Relaxed structures from a DFT study of Co on Al's site in InAl7N8 (Cm)

They can include metastable forms and reference structures, such as a clean host or a free molecule. Learned potentials proposed many of the starting structures, and made any amorphous part.

A periodic cell (Al27CoIn4N32, charge +3, atomic moments summing to 0.8 μB), relaxed in r2SCAN:
64
Lattice="-5.0701 6.3149 5.4776 5.0701 6.3149 -5.4776 -5.1002 6.3149 -5.4806" pbc="T T T"
Al -0.003 10.995 -8.236
N -0.729 9.49 -7.421
Al -2.619 9.479 -7.307
Al -2.581 12.643 -7.31
N -0.566 12.706 -7.331
Al -2.701 15.769 -7.299
N -2.991 6.315 -5.468
Al -5.069 9.528 -5.464
In 0.011 9.472 -5.474
In -5.082 12.647 -5.496
N -2.963 12.633 -5.478
N -3.159 15.788 -5.453
Al -0.035 6.316 -5.438
N 1.925 6.321 -5.435
N -3.16 9.48 -5.447
N 2.137 9.454 -5.446
Al -5.116 15.78 -5.449
Al -2.553 7.896 -4.583
N -0.69 7.786 -4.457
Al 2.463 7.879 -4.488
N -5.747 10.94 -4.451
Al -2.529 11.056 -4.526
N -0.652 11.17 -4.47
Al -2.547 14.214 -4.51
N -5.746 14.317 -4.456
N -5.76 17.258 -4.47
N -5.727 8.022 -4.349
N -3.185 4.707 -2.71
Al -0.022 4.751 -2.72
N 1.899 4.767 -2.706
Co -5.097 7.917 -2.705
N -3.271 7.914 -2.717
Al -0.045 7.88 -2.719
N 1.865 7.875 -2.702
N -3.17 11.045 -2.712
Al -5.052 11.087 -2.743
Al -0.018 11.075 -2.717
Al -5.093 14.231 -2.711
N -3.187 14.229 -2.708
N -0.748 6.32 -1.959
N -5.774 9.403 -2.012
N -0.715 12.648 -1.942
Al -2.494 3.139 -1.814
N -0.572 3.157 -1.793
Al -2.618 6.252 -1.786
Al -2.495 9.535 -1.787
N -0.593 9.472 -1.818
Al -7.588 12.63 -1.826
N -5.665 12.617 -1.806
Al -2.604 12.652 -1.814
N -3.147 6.312 0.042
In -5.057 9.466 0.03
N -2.966 9.472 0.017
In -10.148 12.602 -0.017
Al -5.07 6.341 0.097
Al -2.534 4.728 0.977
N -5.738 7.797 1.027
Al -2.526 7.897 0.975
Al -7.618 11.05 0.952
Al -2.54 11.056 0.965
N -5.74 11.156 1.002
N -3.161 4.741 2.781
Al -5.069 7.887 2.77
N -3.16 7.879 2.776

A periodic cell (Al27CoIn4N32, charge +3, atomic moments summing to 2.6 μB), relaxed in r2SCAN:
64
Lattice="-5.0701 6.3149 5.4776 5.0701 6.3149 -5.4776 -5.1002 6.3149 -5.4806" pbc="T T T"
Al -0.005 10.98 -8.21
N -0.73 9.471 -7.412
Al -2.618 9.472 -7.299
Al -2.566 12.637 -7.306
N -0.553 12.653 -7.288
Al -2.695 15.778 -7.303
In -5.083 6.301 -5.469
N -2.991 6.314 -5.455
Al -5.083 9.539 -5.464
In 0.003 9.471 -5.466
N -2.957 12.631 -5.475
In -5.083 12.653 -5.493
N -3.153 15.789 -5.453
Al -0.034 6.316 -5.435
N 1.931 6.326 -5.43
N -3.168 9.481 -5.438
N 2.13 9.461 -5.444
Al -5.113 15.784 -5.44
Al -2.551 7.899 -4.578
Al 2.468 7.894 -4.49
N -5.748 10.955 -4.46
Al -2.53 11.055 -4.517
Al -2.548 14.213 -4.508
N -5.742 14.323 -4.455
N -5.759 17.259 -4.454
N -0.688 7.783 -4.449
N -5.723 8.056 -4.365
N -0.656 11.159 -4.447
N -3.183 4.699 -2.703
Al -0.022 4.749 -2.72
N 1.902 4.76 -2.698
Co -5.099 7.895 -2.694
N -3.254 7.882 -2.693
Al -0.038 7.877 -2.712
N 1.878 7.874 -2.698
N -3.177 11.041 -2.705
Al -5.068 11.089 -2.747
Al -0.017 11.074 -2.703
Al -5.098 14.223 -2.707
N -3.188 14.223 -2.706
N -0.741 6.316 -1.957
N -5.779 9.428 -2.023
N -0.713 12.648 -1.926
Al -2.497 3.136 -1.812
N -0.575 3.159 -1.795
Al -2.615 6.245 -1.776
Al -2.492 9.532 -1.783
N -0.59 9.469 -1.808
Al -7.591 12.633 -1.821
N -5.667 12.617 -1.797
Al -2.606 12.649 -1.811
In -5.065 9.458 0.012
N -2.966 9.469 0.021
Al -5.072 6.318 0.108
N -3.148 6.308 0.051
Al -2.532 4.734 0.98
N -5.736 7.791 1.028
Al -2.525 7.89 0.976
Al -7.617 11.047 0.962
Al -2.544 11.057 0.974
N -5.735 11.15 1
N -3.164 4.747 2.785
Al -5.072 7.889 2.775
N -3.162 7.878 2.778

A periodic cell (Al55CoIn8N64, atomic moments summing to 3.6 μB), relaxed in r2SCAN:
128
Lattice="-10.1702 -6.3149 -0.003 10.1702 -6.3149 0.003 0.0301 -6.3149 10.9582" pbc="T T T"
In 0.006 -12.62 0.016
N -2.976 -9.47 0.01
Al -0.01 -9.457 0.032
N 1.937 -9.47 0.028
N -8.054 -6.314 0.004
Al -5.103 -6.313 0.034
N -3.152 -6.314 0.026
N 2.12 -6.313 0.009
Al 5.059 -6.315 0.037
N 7.01 -6.316 0.032
N -2.963 -3.155 0.009
Al -0.024 -3.154 0.034
N 1.928 -3.155 0.029
Al 2.556 -11.055 0.954
Al -2.555 -11.05 0.961
N -0.685 -10.908 0.99
N -0.655 -7.998 1.011
Al -7.623 -7.89 0.958
Al -2.537 -7.893 0.956
Al 2.557 -7.891 0.957
Al 7.638 -7.893 0.962
N -5.746 -7.776 1.012
N 4.433 -7.78 1.019
N -5.735 -4.847 1.008
N 4.429 -4.847 1.017
Al -2.537 -4.734 0.959
Al 2.551 -4.734 0.957
N -0.657 -4.618 1.016
N -0.654 -1.69 1.019
Al 0 -7.897 2.75
N -3.188 -11.072 2.768
Al 5.068 -11.069 2.761
Co -0.005 -11.044 2.776
N 1.968 -11.041 2.768
N -8.259 -7.919 2.766
Al -5.098 -7.873 2.755
N -3.187 -7.874 2.76
N 1.912 -7.912 2.763
Al 5.081 -7.874 2.762
N 6.994 -7.875 2.767
N -3.185 -4.755 2.765
Al 5.068 -4.759 2.763
Al -0.008 -4.72 2.759
N 1.908 -4.72 2.764
Al -0.005 -1.611 2.762
N -0.746 -9.426 3.515
N -5.79 -6.319 3.532
N 4.373 -6.318 3.53
N -0.709 -3.168 3.525
N -0.574 -12.691 3.706
Al -2.489 -12.632 3.657
Al 2.492 -12.639 3.662
Al -7.575 -9.478 3.655
N -5.653 -9.472 3.665
Al -2.623 -9.47 3.652
Al 2.6 -9.472 3.66
N 4.52 -9.466 3.671
Al 7.572 -9.474 3.656
Al -2.494 -6.316 3.652
N -0.572 -6.311 3.66
Al 2.485 -6.316 3.655
In -5.066 -12.632 5.479
N -2.956 -12.63 5.488
Al -0.002 -12.635 5.53
N 1.949 -12.637 5.516
In -10.153 -9.472 5.476
N -8.038 -9.474 5.487
Al -5.099 -9.474 5.52
N -3.149 -9.474 5.508
In 0.023 -9.484 5.456
N 2.133 -9.473 5.488
Al 5.083 -9.472 5.519
N 7.033 -9.472 5.511
In -5.06 -6.316 5.481
N -2.949 -6.316 5.486
Al -0.011 -6.317 5.512
N 1.941 -6.316 5.508
Al -2.517 -14.207 6.436
Al 2.567 -14.214 6.443
Al -7.607 -11.053 6.435
Al -2.524 -11.052 6.435
Al 2.567 -11.052 6.435
Al 7.653 -11.052 6.439
Al -2.518 -7.895 6.432
Al 2.563 -7.894 6.437
N -0.64 -14.099 6.505
N -0.644 -11.161 6.492
N -5.73 -10.941 6.496
N 4.445 -10.937 6.496
N -5.726 -8.007 6.497
N 4.441 -8.008 6.497
N -0.637 -7.79 6.489
N -0.639 -4.853 6.499
N -3.164 -14.227 8.243
Al 0.009 -14.19 8.241
N 1.924 -14.19 8.249
Al 5.096 -14.226 8.241
N -8.248 -11.067 8.243
Al 0.007 -11.065 8.234
N 1.923 -11.07 8.243
Al 10.177 -11.066 8.245
Al -5.078 -11.034 8.237
N -3.162 -11.033 8.244
Al 5.094 -11.032 8.239
N 7.011 -11.031 8.248
N -3.158 -7.91 8.242
Al 0.008 -7.876 8.237
N 1.923 -7.876 8.245
Al 5.091 -7.912 8.239
N -0.693 -12.626 9
N -5.775 -9.472 9.004
N 4.389 -9.473 9.004
N -0.69 -6.314 9.012
Al -2.477 -15.785 9.138
N -0.555 -15.782 9.147
Al 2.507 -15.788 9.133
Al -7.564 -12.629 9.13
N -5.643 -12.63 9.144
Al -2.583 -12.63 9.131
Al 2.611 -12.628 9.135
N 4.531 -12.628 9.144
Al 7.589 -12.628 9.138
Al -2.477 -9.471 9.134
N -0.556 -9.471 9.142
Al 2.5 -9.473 9.133
In -5.056 -15.782 10.954
In 0.038 -12.618 10.951
In -5.043 -9.471 10.955

A periodic cell (Al55CoIn8N64, charge +2), relaxed in r2SCAN:
128
Lattice="-10.1702 -6.3149 -0.003 10.1702 -6.3149 0.003 0.0301 -6.3149 10.9582" pbc="T T T"
N -2.948 -9.488 0.018
N 1.927 -9.467 0.027
Al 0.008 -9.426 0.023
N -8.065 -6.318 0.002
Al -5.113 -6.314 0.036
N -3.162 -6.319 0.033
N 2.115 -6.314 0.009
Al 5.051 -6.315 0.033
N 7.019 -6.314 0.036
N -2.973 -3.162 0.009
Al -0.029 -3.164 0.032
N 1.921 -3.155 0.03
Al 2.537 -11.052 0.907
Al -7.617 -7.899 0.949
Al -2.606 -11.063 0.976
N -0.658 -8.005 1.018
Al -2.54 -7.893 0.957
Al 2.56 -7.882 0.951
Al 7.622 -7.903 0.957
N -5.741 -7.782 1.014
N 4.432 -7.782 1.016
N -5.77 -4.846 1.024
N 4.426 -4.848 1.013
Al -2.54 -4.736 0.957
Al 2.545 -4.734 0.955
N -0.661 -4.622 1.023
N -0.667 -1.686 1.01
N -0.643 -10.934 1.099
Al 0.025 -7.877 2.727
Al 0.01 -1.628 2.724
N -3.209 -11.073 2.767
Al 5.074 -11.067 2.761
Co -0.029 -11.036 2.762
N 1.825 -11.039 2.76
N -8.268 -7.918 2.761
Al -5.107 -7.872 2.757
N -3.174 -7.883 2.769
N 1.911 -7.908 2.763
Al 5.067 -7.877 2.758
N 6.991 -7.875 2.769
N -3.185 -4.758 2.766
Al 5.042 -4.755 2.761
Al -0.01 -4.717 2.761
N 1.904 -4.719 2.765
N -0.691 -9.546 3.481
N -5.824 -6.304 3.521
N 4.372 -6.32 3.53
N -0.713 -3.145 3.526
Al -2.552 -12.622 3.649
N -0.563 -12.568 3.635
Al 2.471 -12.673 3.681
Al -7.579 -9.482 3.659
N -5.657 -9.467 3.666
Al -2.674 -9.49 3.652
N 4.493 -9.479 3.663
Al 7.566 -9.475 3.66
Al 2.587 -9.43 3.68
Al -2.497 -6.314 3.66
N -0.573 -6.334 3.667
Al 2.488 -6.305 3.662
In -5.067 -12.633 5.483
N -2.944 -12.63 5.479
N 1.938 -12.63 5.514
In 5.102 -12.624 5.48
In -10.143 -9.478 5.479
N -8.034 -9.473 5.486
Al -5.103 -9.471 5.521
N -3.135 -9.475 5.501
In 0.027 -9.474 5.502
N 2.122 -9.47 5.49
Al 5.077 -9.473 5.524
N 7.025 -9.471 5.506
N -2.958 -6.314 5.484
Al -0.003 -6.308 5.52
N 1.943 -6.315 5.507
Al 0.014 -12.612 5.567
Al -2.529 -14.211 6.437
Al 2.567 -14.218 6.446
Al -7.605 -11.051 6.436
Al -2.529 -11.053 6.444
Al 7.64 -11.051 6.439
Al 2.568 -11.047 6.447
Al -2.534 -7.888 6.437
Al 2.564 -7.886 6.445
N -0.646 -14.093 6.485
N -0.648 -11.154 6.5
N -5.725 -10.939 6.493
N 4.437 -10.936 6.496
N -5.728 -8.003 6.493
N 4.439 -8.008 6.497
N -0.651 -7.779 6.485
N -0.65 -4.848 6.497
N -3.163 -14.227 8.247
Al 0.008 -14.189 8.238
N 1.919 -14.188 8.246
Al 5.091 -14.225 8.241
N -8.248 -11.068 8.242
N 1.916 -11.067 8.245
Al -5.08 -11.034 8.238
N -3.166 -11.035 8.243
Al 5.09 -11.033 8.239
N 7.005 -11.032 8.248
N -3.164 -7.912 8.243
Al 0.005 -7.877 8.239
N 1.916 -7.879 8.246
Al 5.09 -7.911 8.241
Al 0.013 -4.751 8.233
Al 0.003 -11.065 8.251
N -0.698 -12.633 9.002
N -5.781 -9.473 9.002
N 4.393 -9.472 9.006
N -0.701 -6.304 9.008
Al -2.482 -15.791 9.131
Al 2.506 -15.785 9.12
Al -7.563 -12.632 9.121
N -5.645 -12.629 9.148
Al -2.588 -12.629 9.134
Al 2.608 -12.626 9.134
N 4.529 -12.629 9.146
Al 7.574 -12.629 9.131
Al -2.482 -9.474 9.133
N -0.56 -9.466 9.145
Al 2.503 -9.473 9.137
N -0.557 -15.794 9.159
In 0.04 -6.336 10.945
In 0.035 -12.618 10.951
In -5.05 -9.476 10.953
In 5.12 -9.472 10.954

A periodic cell (Al55CoIn8N64, charge -1, atomic moments summing to 2.7 μB), relaxed in r2SCAN:
128
Lattice="-10.1702 -6.3149 -0.003 10.1702 -6.3149 0.003 0.0301 -6.3149 10.9582" pbc="T T T"
In 0.013 -12.613 0.025
In -5.085 -9.47 0.001
N -2.984 -9.463 0.005
Al -0.014 -9.472 0.04
N 1.943 -9.468 0.027
N -8.043 -6.315 0.006
Al -5.099 -6.317 0.035
N -3.149 -6.316 0.023
N 2.123 -6.312 0.006
Al 5.065 -6.316 0.042
N 7.007 -6.319 0.03
In -5.069 -3.151 -0.002
N -2.958 -3.155 0.005
Al -0.023 -3.154 0.038
N 1.93 -3.159 0.027
N -0.693 -10.915 0.941
Al 2.565 -11.052 0.97
Al -2.531 -11.045 0.959
N -0.653 -7.995 1.008
Al -7.624 -7.888 0.958
Al -2.531 -7.897 0.958
Al 2.549 -7.894 0.961
Al 7.642 -7.891 0.964
N -5.746 -7.778 1.015
N 4.428 -7.779 1.02
N 4.427 -4.85 1.02
N -5.716 -4.849 1
Al -2.536 -4.735 0.957
Al 2.552 -4.736 0.96
N -0.655 -4.622 1.014
N -0.652 -1.695 1.018
N -3.181 -11.074 2.77
Al 5.066 -11.072 2.761
Co 0.02 -11.041 2.78
N 2.057 -11.032 2.768
N -8.255 -7.917 2.763
Al -5.092 -7.878 2.756
N -3.19 -7.871 2.756
Al -0.006 -7.908 2.757
N 1.914 -7.907 2.766
Al 5.085 -7.874 2.762
N 6.992 -7.877 2.765
Al 10.161 -7.918 2.774
N -3.179 -4.757 2.763
Al 5.084 -4.757 2.763
Al -0.006 -4.722 2.757
N 1.911 -4.719 2.765
N -0.759 -9.377 3.548
N -5.775 -6.33 3.534
N 4.376 -6.315 3.527
N -0.709 -3.18 3.522
N -0.594 -12.748 3.735
Al -2.465 -12.635 3.663
Al 2.496 -12.621 3.652
Al -7.577 -9.471 3.652
N -5.657 -9.476 3.666
Al -2.6 -9.468 3.654
Al 2.61 -9.479 3.653
N 4.539 -9.461 3.676
Al 7.573 -9.474 3.653
Al -2.488 -6.32 3.65
N -0.567 -6.301 3.663
Al 2.488 -6.318 3.653
In 0.029 -9.49 5.445
In 0.014 -15.783 5.475
In -5.066 -12.63 5.478
N -2.963 -12.63 5.498
Al -0.006 -12.643 5.514
N 1.955 -12.632 5.515
N -8.039 -9.473 5.485
Al -5.097 -9.475 5.519
N -3.155 -9.475 5.515
N 2.143 -9.473 5.49
Al 5.088 -9.469 5.519
N 7.041 -9.472 5.515
In -5.051 -6.32 5.482
N -2.939 -6.319 5.489
Al -0.01 -6.321 5.516
N 1.946 -6.317 5.507
Al -2.514 -14.203 6.441
Al 2.564 -14.208 6.437
Al -7.615 -11.051 6.436
Al -2.519 -11.052 6.433
Al 2.571 -11.051 6.432
Al 7.658 -11.055 6.441
Al -2.508 -7.901 6.434
Al 2.562 -7.899 6.436
N -0.639 -14.103 6.516
N -0.641 -11.167 6.494
N -5.738 -10.939 6.497
N 4.454 -10.939 6.497
N -5.729 -8.008 6.498
N 4.443 -8.007 6.499
N -0.631 -7.791 6.497
N -0.635 -4.851 6.499
N -3.163 -14.225 8.248
Al 0.013 -14.193 8.243
N 1.929 -14.19 8.248
N -8.243 -11.068 8.246
Al 0.01 -11.067 8.23
N 1.927 -11.068 8.244
Al 10.179 -11.071 8.248
Al -5.076 -11.033 8.235
N -3.161 -11.033 8.246
Al 5.1 -11.034 8.24
Al -5.072 -7.912 8.235
N -3.157 -7.912 8.245
Al 0.012 -7.874 8.236
N 1.929 -7.877 8.247
Al 5.093 -7.912 8.239
N 7.016 -11.034 8.251
N -0.687 -12.627 9.001
N -5.772 -9.471 9.003
N 4.394 -9.475 9.004
N -0.684 -6.322 9.009
Al -2.47 -15.785 9.14
N -0.551 -15.78 9.139
Al 2.508 -15.787 9.139
Al -7.561 -12.63 9.138
N -5.637 -12.63 9.142
Al -2.575 -12.629 9.132
Al 2.613 -12.629 9.133
N 4.532 -12.63 9.146
Al 7.601 -12.632 9.143
Al -2.469 -9.473 9.133
N -0.548 -9.472 9.143
Al 2.506 -9.473 9.133
In 0.04 -12.624 10.954

A periodic cell (Al55CoIn8N64, charge +1, atomic moments summing to 4.4 μB), relaxed in r2SCAN:
128
Lattice="-10.1702 -6.3149 -0.003 10.1702 -6.3149 0.003 0.0301 -6.3149 10.9582" pbc="T T T"
N -2.962 -9.476 0.011
N 1.929 -9.47 0.026
Al -0.007 -9.446 0.02
N -8.057 -6.31 0.006
Al -5.103 -6.314 0.033
N -3.153 -6.314 0.027
N 2.118 -6.314 0.007
Al 5.057 -6.314 0.035
N 7.016 -6.317 0.032
N -2.963 -3.16 0.006
Al -0.023 -3.16 0.034
N 1.929 -3.154 0.028
Al 2.561 -11.047 0.926
Al -2.577 -11.055 0.958
N -0.663 -10.928 1.018
N -0.658 -8.011 1.018
Al -7.618 -7.893 0.952
Al -2.54 -7.892 0.955
Al 2.557 -7.886 0.954
Al 7.629 -7.9 0.959
N -5.742 -7.777 1.013
N 4.43 -7.781 1.016
N -5.743 -4.847 1.015
N 4.428 -4.846 1.015
Al -2.535 -4.735 0.958
Al 2.548 -4.735 0.956
N -0.656 -4.623 1.017
N -0.661 -1.688 1.016
Al 0.009 -7.886 2.744
Al -0.001 -1.622 2.747
N -3.185 -11.071 2.764
Co 0.001 -11.046 2.766
N 1.922 -11.027 2.763
N -8.264 -7.909 2.762
Al -5.097 -7.872 2.754
N -3.177 -7.875 2.765
N 1.912 -7.91 2.765
Al 5.079 -7.872 2.757
N 6.995 -7.878 2.767
Al -5.088 -4.752 2.756
N -3.175 -4.754 2.765
Al 5.064 -4.754 2.759
Al -0.003 -4.719 2.756
N 1.912 -4.717 2.766
N -0.717 -9.469 3.514
N -5.798 -6.31 3.523
N 4.379 -6.316 3.528
N -0.708 -3.162 3.525
Al 2.494 -12.654 3.671
Al -2.521 -12.632 3.655
N -0.581 -12.65 3.677
Al -7.575 -9.475 3.655
N -5.654 -9.469 3.662
Al -2.64 -9.474 3.654
N 4.518 -9.47 3.666
Al 7.574 -9.475 3.66
Al 2.611 -9.442 3.669
Al -2.491 -6.312 3.656
N -0.568 -6.318 3.664
Al 2.492 -6.308 3.658
In -5.066 -12.629 5.481
N -2.95 -12.629 5.485
Al 0 -12.631 5.544
N 1.941 -12.627 5.508
In -10.147 -9.475 5.477
N -8.036 -9.469 5.484
Al -5.099 -9.47 5.517
N -3.14 -9.473 5.504
In 0.028 -9.478 5.491
N 2.131 -9.471 5.484
Al 5.083 -9.471 5.522
N 7.03 -9.473 5.51
In -5.061 -6.312 5.479
N -2.951 -6.315 5.484
Al -0.005 -6.312 5.517
N 1.945 -6.314 5.507
Al -2.524 -14.209 6.437
Al 2.567 -14.211 6.44
Al -2.528 -11.053 6.438
Al 7.649 -11.052 6.438
Al -7.605 -11.047 6.433
Al 2.569 -11.047 6.441
Al -2.526 -7.89 6.436
Al 2.565 -7.889 6.439
N -0.645 -14.098 6.497
N -0.647 -11.162 6.494
N -5.727 -10.936 6.494
N 4.443 -10.935 6.496
N -5.727 -8.003 6.492
N 4.441 -8.007 6.497
N -0.645 -7.783 6.489
N -0.643 -4.851 6.496
N -3.162 -14.228 8.245
Al 0.01 -14.188 8.238
N 1.923 -14.19 8.244
Al 5.093 -14.225 8.238
N -8.248 -11.067 8.24
Al 0.008 -11.067 8.241
N 1.922 -11.067 8.243
Al -5.077 -11.032 8.236
N -3.162 -11.033 8.243
Al 5.092 -11.031 8.239
N 7.008 -11.033 8.246
N -3.161 -7.91 8.243
Al 0.008 -7.879 8.237
N 1.921 -7.872 8.244
Al 5.093 -7.911 8.239
Al 0.01 -4.753 8.234
N -0.694 -12.63 9.003
N -5.777 -9.471 9.002
N 4.391 -9.471 9.005
N -0.695 -6.312 9.005
Al -2.479 -15.789 9.132
N -0.555 -15.788 9.146
Al 2.508 -15.786 9.125
Al -7.56 -12.628 9.126
N -5.642 -12.628 9.144
Al -2.584 -12.631 9.131
Al 2.61 -12.628 9.133
N 4.531 -12.629 9.145
Al 7.583 -12.628 9.132
Al -2.477 -9.472 9.131
N -0.556 -9.472 9.144
Al 2.502 -9.47 9.132
In 0.041 -6.331 10.95
In -5.052 -15.784 10.953
In 0.037 -12.624 10.954
In -5.043 -9.47 10.952

A periodic cell (Al27CoIn4N32, charge +2), relaxed in HSE06:
64
Lattice="-5.0701 6.3149 5.4776 5.0701 6.3149 -5.4776 -5.1002 6.3149 -5.4806" pbc="T T T"
Al -0.008 11.004 -8.227
N -0.727 9.49 -7.414
Al -2.62 9.477 -7.301
Al -2.567 12.642 -7.305
N -0.57 12.714 -7.327
Al -2.688 15.767 -7.295
N -2.983 6.313 -5.461
In 0.016 9.473 -5.467
In -5.082 12.644 -5.484
N -2.964 12.633 -5.476
Al -0.034 6.315 -5.426
N 1.929 6.321 -5.428
Al -5.078 9.519 -5.438
N -3.16 9.481 -5.441
N 2.138 9.451 -5.442
Al -5.123 15.781 -5.433
N -3.158 15.786 -5.448
Al -2.555 7.897 -4.564
N -0.688 7.79 -4.457
Al 2.482 7.881 -4.482
N -5.742 10.948 -4.457
Al -2.53 11.061 -4.521
N -0.651 11.17 -4.468
Al -2.549 14.208 -4.506
N -5.745 14.317 -4.454
N -5.754 17.262 -4.465
N -5.719 8.004 -4.345
N -3.186 4.705 -2.701
Al -0.028 4.754 -2.711
N 1.896 4.764 -2.698
Co -5.116 7.917 -2.705
N -3.282 7.906 -2.71
Al -0.051 7.877 -2.714
N 1.863 7.873 -2.696
N -3.173 11.042 -2.707
Al -5.062 11.067 -2.745
Al -0.017 11.074 -2.713
Al -5.1 14.227 -2.709
N -3.188 14.226 -2.701
N -0.748 6.32 -1.95
N -5.769 9.387 -1.993
N -0.712 12.641 -1.932
Al -2.494 3.14 -1.808
N -0.572 3.154 -1.781
Al -2.625 6.269 -1.79
Al -2.503 9.517 -1.796
N -0.596 9.473 -1.81
Al -7.584 12.628 -1.82
N -5.662 12.608 -1.799
Al -2.605 12.645 -1.809
N -3.146 6.309 0.048
In -5.053 9.464 0.033
N -2.963 9.473 0.017
In -10.142 12.607 -0.004
Al -5.071 6.341 0.096
Al -2.523 4.728 0.976
N -5.737 7.796 1.033
Al -2.521 7.896 0.975
Al -7.616 11.048 0.962
Al -2.536 11.052 0.972
N -5.737 11.152 1.01
N -3.158 4.739 2.785
Al -5.074 7.883 2.778
N -3.161 7.876 2.779

A periodic cell (Al27CoIn4N32, charge +1, net moment 5 μB), relaxed in HSE06:
64
Lattice="-5.0701 6.3149 5.4776 5.0701 6.3149 -5.4776 -5.1002 6.3149 -5.4806" pbc="T T T"
Al -0.027 11.012 -8.217
N -0.735 9.474 -7.432
Al -2.625 9.475 -7.312
Al -2.546 12.632 -7.308
N -0.601 12.62 -7.286
Al -2.667 15.784 -7.305
N -2.983 6.318 -5.474
Al -5.103 9.5 -5.455
N -3.167 9.478 -5.454
In 0.002 9.477 -5.486
N 2.112 9.466 -5.464
In -5.089 12.638 -5.487
N -2.979 12.632 -5.477
N -3.167 15.789 -5.454
Al -0.037 6.314 -5.443
N 1.919 6.318 -5.446
Al -0.024 12.635 -5.412
Al -5.122 15.786 -5.438
Al -2.544 7.897 -4.557
N -0.673 7.789 -4.473
Al 2.497 7.89 -4.513
N -5.756 8.012 -4.453
N -5.751 10.945 -4.469
Al -2.545 11.057 -4.526
N -0.667 11.16 -4.468
Al -2.554 14.209 -4.521
N -5.754 14.317 -4.468
N -5.759 17.263 -4.471
N -3.19 4.715 -2.713
Al -0.027 4.755 -2.728
N 1.891 4.759 -2.711
Co -5.1 7.904 -2.717
N -3.185 7.915 -2.717
Al -0.038 7.878 -2.725
N 1.88 7.875 -2.709
N -3.184 11.04 -2.713
Al -5.088 11.058 -2.739
Al -0.022 11.074 -2.724
Al -5.104 14.228 -2.724
N -3.19 14.229 -2.713
N -0.729 6.316 -1.958
N -5.811 9.473 -1.969
N -0.718 12.638 -1.95
Al -2.501 3.151 -1.823
N -0.579 3.159 -1.811
Al -2.61 6.287 -1.81
Al -2.494 9.504 -1.812
N -0.583 9.477 -1.812
Al -7.587 12.632 -1.833
N -5.666 12.627 -1.816
Al -2.61 12.641 -1.823
N -3.152 6.313 0.031
In -5.063 9.468 0.007
N -2.966 9.475 0.006
In -10.15 12.615 -0.013
Al -2.533 4.731 0.961
N -5.742 7.79 1.012
Al -2.532 7.896 0.958
Al -7.621 11.052 0.953
Al -2.539 11.054 0.96
N -5.742 11.156 1
N -3.174 4.753 2.768
Al -5.087 7.881 2.758
N -3.172 7.877 2.765

A periodic cell (Al27CoIn4N32, net moment 4 μB), relaxed in HSE06:
64
Lattice="-5.0701 6.3149 5.4776 5.0701 6.3149 -5.4776 -5.1002 6.3149 -5.4806" pbc="T T T"
Al -0.034 11.023 -8.202
N -0.735 9.465 -7.438
Al -2.623 9.473 -7.309
Al -2.517 12.627 -7.303
N -0.599 12.577 -7.256
Al -2.653 15.791 -7.304
In -5.086 6.324 -5.473
N -2.981 6.316 -5.475
N 1.914 6.314 -5.451
N -3.162 9.476 -5.452
In -0.007 9.481 -5.489
N 2.098 9.477 -5.468
In -5.087 12.64 -5.489
N -2.982 12.632 -5.47
Al -0.037 6.311 -5.447
Al -5.111 9.487 -5.45
Al -0.031 12.626 -5.425
Al -5.124 15.792 -5.437
N -3.174 15.788 -5.446
N -0.661 7.786 -4.478
Al -2.542 7.89 -4.529
Al 2.515 7.896 -4.52
N -5.78 8.028 -4.497
N -5.751 10.951 -4.474
Al -2.548 11.056 -4.521
N -0.671 11.157 -4.456
Al -2.55 14.208 -4.521
N -5.757 14.319 -4.47
N -5.758 17.265 -4.468
N -3.187 4.714 -2.715
Al -0.021 4.752 -2.733
N 1.894 4.755 -2.712
Co -5.108 7.906 -2.711
N -3.136 7.907 -2.713
Al -0.035 7.874 -2.726
N 1.885 7.873 -2.708
Al -5.101 11.047 -2.732
N -3.187 11.035 -2.711
Al -0.024 11.075 -2.715
Al -5.105 14.226 -2.726
N -3.188 14.228 -2.711
N -0.716 6.307 -1.958
N -5.842 9.515 -1.963
N -0.717 12.637 -1.946
Al -2.502 3.158 -1.823
N -0.581 3.164 -1.818
Al -2.606 6.307 -1.824
Al -2.497 9.474 -1.823
N -0.575 9.477 -1.808
Al -7.589 12.631 -1.831
N -5.667 12.636 -1.821
Al -2.608 12.633 -1.823
N -3.149 6.314 0.031
In -5.073 9.465 -0.022
N -2.969 9.476 0.005
Al -2.533 4.737 0.958
N -5.739 7.79 1.011
Al -2.537 7.897 0.955
Al -7.62 11.052 0.953
Al -2.539 11.052 0.957
N -5.739 11.152 0.999
N -3.182 4.759 2.764
Al -5.091 7.881 2.757
N -3.175 7.877 2.765
